Relaxed point defects in Yb2Si5N8 (Cc)

Each is one defect in a periodic cell, named by the atoms that it adds and removes. Nearby atoms may have rearranged, and its site needn't be the most stable one. Unless it was free, the lattice is the bulk crystal's, which may come from another functional.

One N vacancy (N47Si30Yb12, net moment 1 μB), relaxed in r2SCAN:
89
Lattice="3.5274 -2.798 8.9528 14.2396 2.798 17.9056 -7.1847 8.3941 -0.0001" pbc="T T T"
Si -0.613 1.463 3.132
Si -3.304 7.209 3.278
N -4.459 8.457 3.647
N -3.927 5.626 3.886
Yb -1.808 4.194 4.375
Si 1.594 0.028 4.964
N 1.952 1.355 6.04
N 1.793 4.111 5.96
Yb -0.978 6.958 6.226
N -2.914 5.646 6.48
N -0.951 3.67 6.914
Si 0.693 3.938 7.296
Si 4.91 1.664 7.656
Si -2.274 4.531 7.663
Si 2.05 1.132 7.76
N 0.929 5.462 8.162
N 3.606 0.731 8.333
N 1.396 2.691 8.357
Yb 3.507 -1.524 8.91
N -1.733 5.573 8.947
N 5.399 2.675 8.964
Yb 3.543 4.036 8.983
Si -0.144 5.59 9.513
Si 0.992 2.737 10.07
Si 1.091 8.365 10.068
N 7.297 1.366 10.509
N 0.101 4.169 10.508
N 0.243 6.943 10.497
Yb 4.379 1.188 10.826
N 2.449 2.717 10.92
N 2.556 8.491 10.897
N 4.36 4.678 11.295
Si 6.077 -1.156 11.629
Si 5.977 4.363 11.729
Si 3.052 3.846 12.086
Si 3.057 9.591 12.134
Si 7.386 1.626 12.235
N 6.169 2.827 12.595
N 6.809 0.053 12.849
N 8.918 2.126 12.787
N 1.782 4.801 12.796
N 6.586 5.616 12.794
N 3.544 2.84 13.396
Yb 1.701 7.07 13.42
N 3.47 8.574 13.474
Si 5.108 2.739 13.967
Si 5.054 8.395 13.981
Si 6.369 -0.011 14.543
Si 6.282 5.577 14.514
N 5.271 6.935 14.887
N 5.396 4.142 14.982
N 5.479 9.762 14.986
Yb 9.625 1.47 15.175
N 7.766 5.539 15.303
N 7.815 -0.02 15.424
N 9.765 3.738 15.795
N 2.594 6.437 15.868
Si 11.389 3.986 16.215
Si 4.226 6.753 16.259
Si 8.397 4.509 16.527
Si 5.582 3.929 16.702
Si 5.556 9.566 16.715
N 4.436 8.287 17.135
N 12.055 2.726 17.287
N 7.151 3.526 17.25
N 4.98 5.516 17.299
N 7.117 9.244 17.315
N 8.9 5.581 17.794
Yb 7.103 7.024 18.006
Si 10.456 5.61 18.434
Si 10.503 -0.022 18.468
Si 11.675 2.811 19.014
N 10.695 1.424 19.412
N 10.643 7.022 19.404
N 10.675 4.195 19.453
Yb 7.905 4.176 19.596
N 13.138 2.949 19.856
Yb 7.929 10.03 19.869
N 7.91 7.679 20.371
Si 9.52 7.243 20.718
Si 10.719 4.39 21.198
N 9.562 5.656 21.504
N 12.164 4.686 21.987
Yb 12.416 1.672 22.216
N 14.299 3.055 22.23
Si 9.886 8.416 23.496
N 15.99 1.352 23.807
Yb 13.186 4.17 24.142
N 15.134 2.69 26.086
